Relaxed structures from a DFT study of the I2 stacking fault on (0001) in a random wurtzite Ga0.75In0.25N alloy

They can include metastable forms and reference structures, such as a clean host or a free molecule. Learned potentials proposed many of the starting structures, and made any amorphous part.

The alloy (54 Ga, 18 In and 72 N atoms), relaxed in r2SCAN:
144
Lattice="9.8202 -5.6697 0 0 11.3394 0 -1.6367 -0.945 15.9697" pbc="T T T"
Ga 4.916 -2.846 0.295
Ga 6.554 -0.016 0.33
In 4.918 2.842 0.314
In 8.22 2.82 0.306
Ga -0.01 5.61 0.326
In 3.265 5.707 0.327
Ga 6.594 5.744 0.347
Ga 1.652 8.457 0.304
Ga 8.189 -2.83 0.373
Ga 0.007 0.043 0.402
Ga 3.242 0.026 0.407
Ga 1.615 2.822 0.37
N 4.905 -3.04 2.22
N 1.598 8.306 2.232
N 0.017 0.113 2.345
N 6.534 0.157 2.302
N 1.675 2.894 2.349
N -0.018 5.659 2.313
N 6.559 5.652 2.338
N 8.306 -2.886 2.351
N 3.259 0.17 2.37
N 8.045 2.801 2.429
N 4.899 2.926 2.449
N 3.27 5.643 2.474
In 3.257 -1.921 2.948
Ga 8.184 -4.757 2.983
In 6.524 -1.887 2.953
Ga 1.601 1.048 3.011
Ga 8.196 0.962 2.992
Ga 4.907 1.064 2.979
Ga 0.051 3.807 2.97
Ga 1.624 6.548 3.026
Ga 4.923 6.537 3.03
Ga 3.273 3.795 3.056
Ga 6.52 3.803 3.071
In -0.002 9.443 3.055
N 8.144 -4.919 4.936
N 8.332 1.034 4.943
N 4.886 1.122 4.905
N 0.112 3.902 4.938
N 1.47 1.041 4.988
N 3.29 3.812 5.01
N 1.671 6.622 5.003
N 4.913 6.553 5.011
N 3.231 -2.045 5.071
N 6.374 -1.957 5.078
N 6.554 3.773 5.054
N 0.036 9.432 5.19
In 8.221 -2.89 5.588
In 3.251 0.002 5.649
Ga 1.667 2.911 5.611
Ga 0.057 5.74 5.631
Ga 4.83 -2.942 5.692
Ga -0.052 -0.024 5.68
In 6.562 0.081 5.663
Ga 4.895 2.896 5.664
Ga 8.195 2.852 5.697
Ga 6.52 5.628 5.681
Ga 3.266 5.663 5.655
Ga 1.635 8.445 5.738
N 1.784 2.925 7.541
N 4.763 -2.947 7.635
N -0.114 -0.073 7.649
N 4.895 2.834 7.645
N 3.241 5.661 7.639
N 0.002 5.835 7.593
N 8.202 -2.968 7.695
N 8.158 2.838 7.679
N 6.488 5.651 7.674
N 1.647 8.501 7.701
N 3.451 -0.095 7.777
N 6.574 0.146 7.779
Ga 8.128 -4.777 8.314
In 6.483 -1.91 8.344
In 1.669 0.953 8.299
Ga 8.213 0.982 8.34
Ga 3.319 3.812 8.31
Ga 6.511 3.756 8.262
Ga 1.645 6.629 8.314
Ga 4.833 6.582 8.296
Ga -0.009 9.403 8.263
Ga 3.271 -1.938 8.371
Ga 4.951 0.994 8.396
In 0.046 3.832 8.355
N 6.414 3.694 10.199
N 4.725 6.709 10.249
N 0.11 9.361 10.211
N 8.164 -4.585 10.262
N 8.21 0.736 10.291
N 3.28 3.811 10.315
N 1.612 6.571 10.29
N 3.289 -1.869 10.362
N 4.957 0.945 10.366
N 1.82 1.076 10.412
N 6.515 -1.908 10.476
N 0.048 3.764 10.49
In 0.063 0.024 10.943
In 6.45 5.683 10.945
Ga 1.68 8.449 10.906
Ga 4.888 -2.838 11.014
Ga 8.185 -2.774 11.016
Ga 3.335 0.027 10.984
Ga 6.553 -0.039 11.007
Ga 4.868 2.818 10.974
In 8.159 2.756 10.968
Ga 0.026 5.638 11.017
Ga 3.23 5.682 10.958
Ga 1.7 2.888 11.064
N 1.645 8.366 12.843
N 3.29 0.132 12.94
N 3.277 5.674 12.944
N 5.039 -2.927 12.975
N 8.197 -2.686 12.964
N 6.544 -0.017 12.982
N 0.12 0.057 13.049
N 4.898 2.833 12.96
N 1.668 2.893 13.043
N 0.012 5.669 12.985
N 8.028 2.735 13.107
N 6.427 5.581 13.069
Ga 6.56 -1.876 13.644
Ga 8.181 0.859 13.642
Ga 1.678 1.011 13.647
Ga 4.935 0.954 13.565
Ga 0.011 3.802 13.629
Ga 3.318 3.819 13.598
Ga 1.646 6.582 13.572
In 8.155 -4.681 13.701
In 3.292 -1.882 13.654
Ga 6.475 3.756 13.688
Ga 4.883 6.587 13.671
In -0.004 9.393 13.719
N 4.922 0.797 15.499
N 3.428 3.89 15.54
N 1.656 6.761 15.523
N 1.515 0.891 15.615
N -0.097 3.688 15.601
N 6.574 3.921 15.65
N -1.505 6.488 15.589
N 4.925 -4.68 15.653
N 6.531 -1.915 15.656
N 8.171 -4.711 15.823
N 3.247 -1.878 15.821
N -0.016 9.434 15.864

The alloy (54 Ga, 18 In and 72 N atoms), relaxed in r2SCAN:
144
Lattice="9.8202 -5.6697 0 0 11.3394 0 0 1.8899 15.9686" pbc="T T T"
Ga 3.287 0.022 0.339
Ga 6.579 0.016 0.283
Ga 4.895 2.847 0.323
Ga 8.181 2.793 0.32
Ga 1.685 2.905 0.347
Ga 0.035 5.644 0.321
Ga 3.232 5.645 0.312
In 6.522 5.675 0.329
Ga 8.198 -2.747 0.379
In 9.816 5.656 0.371
Ga 1.624 8.435 0.37
In 4.873 8.541 0.371
N 6.573 -0.182 2.217
N 3.241 -0.148 2.269
N 1.688 2.964 2.3
N 4.912 2.995 2.304
N 8.171 2.974 2.295
N 0.157 5.596 2.306
N 3.314 5.724 2.307
N 1.623 8.488 2.346
N 8.181 -2.844 2.364
N 9.668 5.637 2.485
N 6.526 5.761 2.46
N 4.898 8.49 2.508
Ga 6.558 -1.947 3.041
In 4.924 0.927 2.957
In 8.207 0.933 2.95
Ga 0.019 3.739 2.96
Ga 3.263 3.88 2.981
Ga 6.546 3.889 2.962
Ga 1.702 6.629 2.967
Ga 3.255 9.412 3.037
Ga 0.008 9.461 3.006
In 1.625 0.966 3.062
Ga 4.9 6.633 3.056
Ga 8.141 6.644 3.093
N 9.791 -2.088 4.921
N 6.521 3.953 4.891
N 1.753 6.729 4.935
N 6.551 -1.944 5.021
N 3.118 3.873 4.968
N 4.922 6.646 5.01
N 0.147 9.535 4.955
N 3.306 9.464 5.012
N 4.878 0.794 5.08
N 8.026 0.87 5.076
N 8.185 6.61 5.071
N 1.674 0.932 5.197
In 0.047 5.605 5.594
Ga 3.306 5.739 5.609
Ga 1.695 8.57 5.63
Ga 8.161 -2.872 5.682
Ga 3.276 -0.054 5.741
Ga 6.475 -0.103 5.702
Ga 1.593 2.813 5.678
In 4.89 2.839 5.656
In 8.194 2.911 5.656
Ga 6.526 5.726 5.662
Ga 4.903 8.5 5.653
Ga 0.012 11.357 5.702
N 3.419 5.754 7.539
N 6.405 -0.111 7.647
N 1.525 2.764 7.649
N 6.528 5.666 7.642
N 4.878 8.494 7.639
N 1.639 8.667 7.59
N 8.129 -2.852 7.679
N 3.286 -0.004 7.707
N 0.02 5.533 7.7
N 9.797 5.674 7.687
N 5.088 2.74 7.781
N 8.207 2.982 7.77
Ga 6.47 -1.926 8.3
Ga 9.77 -1.943 8.323
Ga 1.633 0.901 8.267
In 8.127 0.932 8.346
In 3.306 3.785 8.303
Ga 4.953 6.646 8.308
Ga 8.142 6.59 8.259
Ga 0.026 9.48 8.333
Ga 3.282 9.459 8.314
Ga 4.909 0.899 8.378
Ga 6.588 3.829 8.395
In 1.684 6.668 8.354
N 1.757 0.861 10.22
N 8.036 6.523 10.198
N 6.358 -1.807 10.258
N 9.807 -1.75 10.274
N 4.905 6.644 10.312
N 0.016 9.229 10.283
N 3.244 9.392 10.291
N 4.927 0.97 10.373
N 6.593 3.783 10.362
N 3.456 3.908 10.411
N 8.159 0.941 10.478
N 1.681 6.606 10.484
In 8.093 -2.83 10.944
Ga 3.323 -0.078 10.904
In 9.795 5.582 10.931
Ga 6.538 -0.003 10.992
Ga 8.179 2.809 11.029
In 1.709 2.862 10.969
Ga 4.979 2.879 10.992
Ga 6.483 5.649 10.976
Ga 0.006 5.74 11.017
Ga 1.646 8.476 11.027
Ga 4.859 8.504 10.973
Ga 3.323 5.72 11.055
N 3.305 -0.196 12.843
N 6.703 -0.094 12.938
N 8.15 2.843 13.019
N 4.94 2.996 12.951
N 3.267 5.714 13.016
N 6.485 5.665 12.959
N 0.023 5.835 12.964
N 1.608 8.515 12.998
N 4.905 8.482 12.978
N 8.083 -2.956 13.073
N 1.776 2.892 13.087
N 9.67 5.553 13.055
Ga 6.539 -1.913 13.627
In 4.946 0.956 13.564
Ga 8.207 0.97 13.634
Ga 8.1 6.527 13.63
Ga 4.888 6.615 13.622
Ga 1.653 6.656 13.638
Ga 3.257 9.368 13.614
In 9.793 -1.83 13.689
In 1.647 0.852 13.652
Ga 9.785 3.719 13.692
Ga 6.554 3.823 13.651
Ga 3.336 3.858 13.682
N 6.666 -1.78 15.565
N 8.208 0.985 15.628
N 8.169 6.456 15.554
N 1.634 6.625 15.615
N 4.779 6.56 15.581
N 3.168 9.362 15.588
N 4.921 1.105 15.681
N 9.811 3.739 15.682
N 3.272 3.795 15.678
N 6.537 3.795 15.656
N 0.024 3.941 15.812
N 1.768 12.174 15.764

The alloy (54 Ga, 18 In and 72 N atoms), relaxed in r2SCAN:
144
Lattice="9.8202 -5.6697 0 0 11.3394 0 1.6367 -0.945 15.9696" pbc="T T T"
Ga 8.17 -2.822 0.308
Ga 9.815 -0.056 0.305
Ga 6.525 0.013 0.343
Ga 4.887 2.825 0.324
In 8.179 2.815 0.325
Ga 3.269 5.627 0.313
In 1.662 8.458 0.339
Ga 4.908 8.483 0.292
Ga 9.853 -5.61 0.43
Ga 3.306 0.082 0.385
Ga 1.696 2.836 0.367
In 6.534 5.718 0.357
N 8.153 -3.016 2.237
N 4.851 8.325 2.223
N 3.309 0.14 2.33
N 9.798 0.132 2.283
N 6.54 0.166 2.319
N 1.796 2.781 2.345
N 4.952 2.898 2.315
N 3.256 5.67 2.304
N 9.82 5.651 2.401
N 8.167 2.917 2.457
N 6.535 5.655 2.497
N 1.485 8.46 2.456
In 9.812 -1.909 2.942
In 3.254 -1.875 3.046
In 6.509 -1.906 2.955
Ga 1.649 0.916 2.988
Ga 8.18 1.049 2.968
Ga 4.892 1.056 2.993
Ga 3.342 3.816 2.965
Ga 1.64 6.617 2.993
Ga 4.888 6.567 3.027
Ga 6.544 3.798 3.051
Ga 9.782 3.796 3.094
Ga 8.185 6.554 3.051
N 1.605 0.752 4.94
N 8.16 1.116 4.896
N 3.395 3.905 4.933
N 1.783 6.697 4.946
N 4.754 1.042 4.976
N 6.564 3.812 5.007
N 4.942 6.629 5.004
N 8.185 6.558 5.027
N 6.502 -2.04 5.077
N 9.655 -1.964 5.07
N 9.826 3.769 5.071
N 3.308 -1.905 5.185
In 1.684 2.782 5.586
Ga 4.945 2.91 5.608
Ga 3.332 5.74 5.632
Ga 8.104 -2.937 5.695
Ga 3.229 -0.023 5.679
In 6.526 0.004 5.655
In 9.832 0.073 5.66
Ga 8.166 2.89 5.663
Ga 9.796 5.63 5.684
Ga 6.537 5.664 5.655
Ga 4.906 8.449 5.74
Ga 1.649 8.518 5.7
N 5.056 2.923 7.538
N 8.037 -2.944 7.64
N 3.163 -0.073 7.65
N 8.167 2.831 7.642
N 6.513 5.659 7.64
N 3.277 5.834 7.593
N 4.92 -2.839 7.703
N 1.657 2.701 7.691
N 9.765 5.652 7.679
N 1.615 8.508 7.686
N 6.726 -0.095 7.78
N 9.845 0.146 7.776
In 9.762 -1.909 8.345
Ga 1.586 0.896 8.316
In 4.945 0.953 8.299
Ga 6.592 3.809 8.308
Ga 9.781 3.755 8.261
Ga 1.664 6.646 8.339
Ga 4.919 6.628 8.317
Ga 8.106 6.581 8.295
Ga 3.27 9.405 8.269
Ga 6.542 -1.938 8.375
Ga 8.223 0.995 8.397
In 3.319 3.832 8.354
N 9.679 3.693 10.201
N 7.996 6.704 10.249
N 3.396 9.367 10.221
N 1.624 1.092 10.266
N 6.55 3.803 10.309
N 1.658 6.397 10.292
N 4.887 6.565 10.294
N 6.557 -1.87 10.366
N 8.225 0.951 10.365
N 5.098 1.076 10.406
N 9.795 -1.904 10.476
N 3.318 3.764 10.486
In 9.731 5.686 10.936
In 1.616 8.425 10.939
Ga 4.957 8.435 10.924
Ga 8.164 -2.833 10.996
In 3.345 0.034 10.951
Ga 6.609 0.028 10.988
Ga 9.81 -0.034 11.01
Ga 8.133 2.819 10.986
Ga 1.642 2.902 11.032
Ga 3.298 5.634 11.02
Ga 6.505 5.664 10.956
Ga 4.966 2.886 11.057
N 8.317 -2.918 12.942
N 6.564 0.129 12.943
N 6.558 5.632 12.942
N 4.926 8.328 12.874
N 9.775 -0.006 12.987
N 8.159 2.841 12.986
N 4.919 2.886 13.021
N 1.654 2.998 12.992
N 3.279 5.665 12.987
N 3.415 0.083 13.057
N 9.715 5.586 13.062
N 1.498 8.401 13.069
In 6.575 -1.89 13.643
Ga 9.823 -1.865 13.641
Ga 8.176 0.972 13.612
Ga 6.546 3.779 13.631
Ga 1.609 6.526 13.605
Ga 4.936 6.526 13.588
Ga 8.152 6.597 13.615
In 1.621 0.99 13.713
Ga 4.977 1.027 13.667
Ga 9.775 3.75 13.658
Ga 3.296 3.812 13.658
In 3.273 9.411 13.686
N 1.642 6.438 15.528
N 8.183 -4.576 15.557
N 8.053 0.885 15.577
N 4.925 0.968 15.645
N 6.461 3.706 15.598
N 9.962 3.872 15.595
N 5.037 6.51 15.55
N 9.794 -1.887 15.657
N 3.273 3.752 15.66
N 6.522 -1.891 15.802
N 3.311 -1.75 15.813
N 1.665 0.993 15.845

The alloy (54 Ga, 18 In and 72 N atoms), relaxed in r2SCAN:
144
Lattice="9.8202 -5.6697 0 0 11.3394 0 0 -1.8899 15.9679" pbc="T T T"
Ga 8.187 -4.699 0.349
Ga 6.591 -1.826 0.286
Ga 4.888 0.929 0.348
Ga 8.191 0.872 0.317
Ga 0.037 3.824 0.343
Ga 3.237 3.756 0.315
In 9.804 3.751 0.322
Ga 1.638 6.566 0.284
In 4.889 6.631 0.289
Ga 3.287 -1.829 0.367
Ga 1.666 1.004 0.417
In 6.509 3.723 0.367
N 6.576 -1.707 2.225
N 1.712 6.495 2.249
N 8.146 -4.883 2.311
N 3.265 -1.732 2.306
N 4.875 0.995 2.327
N 8.224 0.967 2.309
N 3.31 3.756 2.304
N 0.14 3.874 2.306
N 1.594 0.99 2.395
N 9.682 3.785 2.443
N 4.945 6.441 2.419
N 6.539 3.71 2.507
In 8.214 -2.84 2.944
Ga 6.542 0.112 2.908
Ga 0.057 5.71 2.943
Ga 9.792 -5.71 2.997
In 4.943 -2.84 2.991
Ga 3.233 0.085 2.998
Ga 4.891 2.83 3.021
Ga 1.69 2.884 2.97
Ga 3.298 5.594 3.003
Ga 8.157 2.794 3.086
Ga 6.563 5.573 3.073
In 1.637 8.474 3.053
N 6.515 0.19 4.847
N 1.743 2.968 4.937
N 0.151 5.789 4.908
N 9.782 -5.849 4.954
N 3.115 0.093 4.983
N 4.912 2.869 4.985
N 6.554 5.606 5.045
N 3.316 5.676 4.99
N 4.884 -2.978 5.107
N 8.022 -2.895 5.074
N 8.192 2.802 5.067
N 1.676 8.482 5.192
In 8.198 -0.843 5.626
In 0.042 1.843 5.603
Ga 3.298 1.968 5.604
Ga 1.693 4.811 5.616
Ga 6.481 -3.884 5.709
Ga 1.589 -0.971 5.677
In 4.897 -0.927 5.653
Ga 6.518 1.95 5.654
Ga 4.901 4.715 5.662
Ga 8.161 4.67 5.688
Ga 3.281 7.502 5.739
Ga 0.018 7.58 5.714
N 3.418 1.981 7.535
N 1.524 -1.02 7.647
N 6.524 1.888 7.637
N 4.874 4.713 7.642
N 1.635 4.898 7.58
N 6.408 -3.893 7.651
N 0.02 1.758 7.703
N 9.796 1.896 7.691
N 8.126 4.699 7.683
N 3.285 7.555 7.707
N 5.093 -1.037 7.775
N 8.21 -0.789 7.75
Ga 9.769 -5.722 8.312
In 8.126 -2.841 8.339
In 3.306 0.006 8.289
Ga 8.142 2.805 8.266
In 1.683 2.897 8.346
Ga 4.952 2.866 8.313
Ga 6.467 5.633 8.3
Ga 0.025 5.707 8.336
Ga 3.28 5.683 8.315
Ga 1.631 8.46 8.271
Ga 4.91 -2.88 8.37
Ga 6.589 0.05 8.39
N 8.041 2.742 10.206
N 1.747 8.423 10.222
N 9.807 -5.526 10.259
N 4.91 2.867 10.318
N 0.018 5.46 10.287
N 3.244 5.62 10.292
N 6.351 5.756 10.256
N 4.926 -2.811 10.363
N 6.592 0.001 10.357
N 3.461 0.128 10.396
N 8.157 -2.846 10.472
N 1.679 2.828 10.477
In 8.092 4.741 10.927
Ga 3.319 7.495 10.901
Ga 6.531 -3.782 10.997
Ga 8.179 -0.978 11.009
In 1.706 -0.908 10.951
Ga 4.975 -0.911 10.986
In 9.795 1.809 10.965
Ga 3.322 1.937 11.042
Ga 6.49 1.865 10.98
Ga 0.007 1.953 11.015
Ga 1.653 4.696 11.02
Ga 4.858 4.731 10.98
N 3.287 7.401 12.837
N 6.694 -3.872 12.948
N 4.932 -0.807 12.947
N 8.157 -0.955 12.981
N 3.271 1.928 12.996
N 6.502 1.874 12.971
N 0.029 2.039 12.966
N 8.077 4.639 13.046
N 1.624 4.732 12.99
N 4.896 4.716 12.992
N 1.771 -0.855 13.059
N 9.665 1.791 13.11
In 4.941 -2.836 13.608
Ga 8.215 -2.818 13.624
Ga 6.562 0 13.624
Ga 4.888 2.826 13.597
Ga 8.085 2.807 13.643
Ga 1.662 2.866 13.63
Ga 3.245 5.639 13.61
Ga 6.539 5.65 13.647
In 9.796 -5.624 13.72
Ga 9.784 -0.087 13.653
Ga 3.337 0.077 13.676
In 1.65 8.469 13.669
N 4.775 2.756 15.529
N 6.654 -5.567 15.615
N 8.228 -2.855 15.613
N 6.554 -0.178 15.595
N 9.806 -0.171 15.606
N 1.65 2.815 15.607
N 8.136 2.969 15.565
N 3.13 5.787 15.587
N 4.919 -2.835 15.744
N 3.288 0.005 15.666
N 1.742 -2.721 15.783
N 0.02 0.033 15.857

The alloy (54 Ga, 18 In and 72 N atoms), relaxed in r2SCAN:
144
Lattice="9.8202 -5.6697 0 0 11.3394 0 1.6367 0.945 15.9692" pbc="T T T"
Ga 8.17 0.908 0.246
Ga 6.604 -1.909 0.335
Ga 9.813 -1.898 0.345
Ga 4.892 0.962 0.305
In 6.492 3.736 0.347
Ga 3.201 3.772 0.328
Ga 1.642 6.601 0.283
In 4.895 6.652 0.322
Ga 8.206 -4.691 0.378
Ga 1.663 0.99 0.377
In 9.849 3.757 0.357
Ga 3.331 9.441 0.385
N 4.882 1.141 2.248
N 8.175 1.146 2.191
N 6.59 -2.059 2.295
N 9.791 -2.006 2.306
N 1.521 0.981 2.324
N 3.21 3.825 2.331
N 1.778 6.69 2.264
N 3.36 9.311 2.327
N 8.181 6.559 2.363
N 6.503 3.827 2.486
N 9.866 3.794 2.499
N 4.959 6.589 2.461
In 6.54 -0.011 2.932
In 9.824 0.027 2.932
Ga 8.199 -2.922 3.005
In 3.261 -0.009 3.024
Ga 1.6 2.804 2.966
Ga 4.834 2.925 3.014
Ga 8.172 2.93 2.993
Ga 3.314 5.703 2.984
Ga 9.806 5.674 3.049
Ga 4.968 8.448 3.037
Ga 1.712 8.514 2.995
Ga 6.573 5.684 3.057
N 1.593 2.651 4.925
N 8.151 3.002 4.918
N 1.8 8.599 4.947
N 8.185 -2.896 4.995
N 4.728 2.925 4.991
N 6.578 5.712 5.012
N 9.832 5.658 5.041
N 3.372 5.789 4.951
N 4.971 8.518 5.011
N 6.507 -0.146 5.059
N 9.653 -0.056 5.062
N 3.306 -0.018 5.17
In 1.665 4.669 5.598
Ga 4.944 4.804 5.602
Ga 3.347 7.636 5.631
Ga 9.791 -3.824 5.67
Ga 4.912 -0.995 5.732
Ga 8.107 -1.047 5.676
Ga 3.209 1.862 5.676
In 6.511 1.894 5.657
In 9.843 1.98 5.66
Ga 8.173 4.783 5.668
Ga 6.553 7.556 5.671
Ga 1.653 10.414 5.7
N 5.061 4.816 7.534
N 8.039 -1.057 7.625
N 3.156 1.814 7.646
N 8.17 4.724 7.646
N 6.517 7.551 7.648
N 3.281 7.731 7.592
N 9.761 -3.799 7.671
N 4.92 -0.944 7.699
N 1.652 4.591 7.699
N 1.613 10.401 7.681
N 6.725 1.796 7.779
N 9.849 2.039 7.777
Ga 8.107 -2.865 8.296
Ga 3.266 -0.045 8.268
In 9.756 -0.016 8.342
Ga 1.582 2.783 8.313
In 4.94 2.842 8.291
Ga 9.783 5.644 8.263
In 3.319 5.725 8.343
Ga 6.593 5.702 8.313
Ga 1.667 8.543 8.34
Ga 4.921 8.522 8.316
Ga 6.546 -0.046 8.368
Ga 8.224 2.884 8.396
N 3.388 -0.086 10.219
N 9.681 5.575 10.202
N 7.99 -2.744 10.251
N 1.623 2.978 10.261
N 6.546 5.701 10.317
N 1.657 8.299 10.292
N 4.884 8.457 10.293
N 6.565 0.021 10.358
N 8.225 2.837 10.366
N 5.096 2.964 10.399
N 9.792 -0.015 10.474
N 3.314 5.661 10.475
In 9.726 -3.768 10.921
Ga 4.962 -1.008 10.904
In 3.344 1.921 10.948
Ga 8.165 -0.947 11.003
Ga 6.607 1.917 10.987
Ga 9.818 1.855 11.007
Ga 8.127 4.706 10.982
Ga 1.642 4.79 11.018
Ga 4.956 4.775 11.046
Ga 3.291 7.529 11.017
Ga 6.497 7.565 10.973
In 1.613 10.318 10.968
N 4.942 -1.103 12.839
N 6.561 2.015 12.947
N 9.711 -3.88 13.036
N 8.328 -1.045 12.954
N 9.796 1.877 12.981
N 8.137 4.723 12.976
N 4.897 4.77 13.005
N 1.659 4.877 12.972
N 6.536 7.545 12.978
N 3.262 7.563 12.985
N 3.411 1.965 13.055
N 1.489 10.304 13.112
Ga 8.178 -2.871 13.64
In 6.589 -0.008 13.648
Ga 9.84 0.011 13.635
Ga 8.193 2.845 13.591
Ga 3.284 5.705 13.65
Ga 6.515 5.669 13.608
Ga 1.607 8.425 13.643
Ga 4.891 8.464 13.592
In 3.305 -0.048 13.681
In 1.607 2.87 13.687
Ga 4.966 2.916 13.667
Ga 9.733 5.641 13.666
N 8.177 2.687 15.541
N 6.382 5.612 15.548
N 4.783 8.598 15.549
N 8.303 -2.772 15.593
N 9.836 -0.026 15.64
N 3.241 5.661 15.647
N 9.8 5.798 15.604
N 1.629 8.354 15.59
N 4.911 2.857 15.652
N 6.59 -0.012 15.805
N 3.441 0.086 15.799
N 1.657 2.84 15.805

The alloy (54 Ga, 18 In and 72 N atoms), relaxed in r2SCAN:
144
Lattice="9.8202 -5.6697 0 0 11.3394 0 -1.6367 0.945 15.9653" pbc="T T T"
Ga 8.173 -4.67 0.34
Ga 6.577 -1.903 0.333
Ga 8.198 0.881 0.292
Ga 4.903 0.967 0.286
In 6.527 3.742 0.346
Ga 3.212 3.779 0.319
Ga 1.624 6.579 0.311
In 4.884 6.646 0.345
In 0.036 9.409 0.324
Ga 3.31 -1.91 0.391
Ga 1.684 1.044 0.366
Ga -0.015 3.814 0.377
N 4.912 1.147 2.22
N 6.532 -2.043 2.297
N 8.309 1.018 2.272
N 1.634 1.142 2.305
N 3.236 3.838 2.31
N 1.681 6.59 2.298
N 8.043 6.632 2.293
N 3.317 9.259 2.336
N -0.056 3.839 2.358
N 0.069 9.318 2.448
N 6.592 3.795 2.487
N 4.915 6.554 2.488
In 6.55 -0.001 2.93
Ga 8.162 -2.882 2.96
In -0.015 0.017 3.041
In 3.283 -0.025 2.955
Ga 8.236 2.835 3.029
Ga 1.589 2.945 2.99
Ga 4.877 2.944 2.954
Ga 0.051 5.722 2.953
Ga 3.269 5.67 3.009
Ga 1.689 8.419 3.032
Ga 6.541 5.659 3.084
Ga 4.936 8.417 3.052
N 8.149 -3.028 4.92
N 4.854 3.014 4.883
N 0.11 5.8 4.925
N 1.468 2.936 4.975
N 8.326 2.92 4.976
N 3.285 5.702 4.977
N 4.92 8.443 5.027
N 1.699 8.497 5.01
N 3.239 -0.154 5.078
N 6.38 -0.066 5.062
N 6.567 5.649 5.065
N 0.033 -0.017 5.185
In 8.225 -0.999 5.578
Ga 1.666 4.805 5.597
Ga 0.068 7.634 5.633
Ga 4.837 -1.051 5.697
Ga -0.051 1.866 5.676
In 3.233 1.892 5.654
In 6.539 1.977 5.65
Ga 8.203 4.738 5.719
Ga 4.888 4.785 5.654
Ga 3.28 7.543 5.668
Ga 6.528 7.511 5.682
Ga 1.639 10.331 5.729
N 1.785 4.816 7.53
N 4.767 -1.057 7.641
N -0.112 1.817 7.646
N 4.892 4.724 7.637
N 3.244 7.546 7.646
N 0.005 7.728 7.593
N 8.202 -1.079 7.682
N 1.646 -0.949 7.699
N 8.162 4.731 7.695
N 6.492 7.539 7.679
N 3.45 1.795 7.776
N 6.568 2.04 7.769
Ga 8.134 -2.884 8.31
In 6.489 -0.015 8.337
In 1.669 2.844 8.295
Ga 8.21 2.87 8.336
Ga 6.508 5.642 8.265
In 0.044 5.723 8.342
Ga 3.319 5.7 8.312
Ga 1.647 8.518 8.315
Ga 4.833 8.471 8.298
Ga -0.003 11.295 8.27
Ga 3.27 -0.047 8.369
Ga 4.947 2.885 8.393
N 6.407 5.576 10.205
N 0.116 11.257 10.222
N 8.171 -2.688 10.257
N 8.203 2.628 10.289
N 3.274 5.7 10.315
N 1.609 8.457 10.292
N 4.716 8.593 10.253
N 3.288 0.023 10.36
N 4.951 2.838 10.362
N 1.823 2.965 10.405
N 6.519 -0.014 10.469
N 0.04 5.66 10.472
In 6.456 7.575 10.921
Ga 1.686 10.331 10.908
Ga 4.891 -0.945 10.997
Ga 8.188 -0.878 11.018
In 0.068 1.924 10.952
Ga 3.337 1.918 10.989
Ga 6.544 1.855 11.003
In 8.163 4.647 10.967
Ga 4.854 4.705 10.983
Ga 1.684 4.778 11.044
Ga 0.017 7.528 11.014
Ga 3.221 7.564 10.972
N 1.661 10.234 12.847
N 5.05 -1.038 12.946
N 8.203 -0.787 12.971
N 6.524 1.875 12.975
N 3.298 2.019 12.951
N 4.869 4.721 12.978
N 1.628 4.779 13.001
N 3.256 7.546 12.975
N 6.439 7.471 13.038
N -0.012 7.562 12.981
N 0.133 1.977 13.06
N 8.043 4.633 13.114
In 3.31 -0.008 13.643
Ga 6.562 0.013 13.635
Ga 8.154 2.747 13.638
Ga 4.934 2.843 13.603
Ga 0.01 5.707 13.648
Ga 3.248 5.672 13.609
Ga 1.61 8.46 13.601
Ga 4.891 8.476 13.627
In 8.152 -2.784 13.704
Ga 1.701 2.926 13.653
Ga 6.465 5.647 13.653
In 0.033 11.304 13.689
N 4.995 -2.76 15.573
N 6.548 -0.032 15.638
N 4.939 2.679 15.563
N 8.175 2.664 15.581
N 1.661 2.874 15.624
N 3.132 5.611 15.551
N -0.029 5.656 15.64
N 6.546 5.811 15.586
N 1.491 8.585 15.564
N 8.194 -2.795 15.833
N 3.293 -0.012 15.8
N 0.164 0.116 15.817
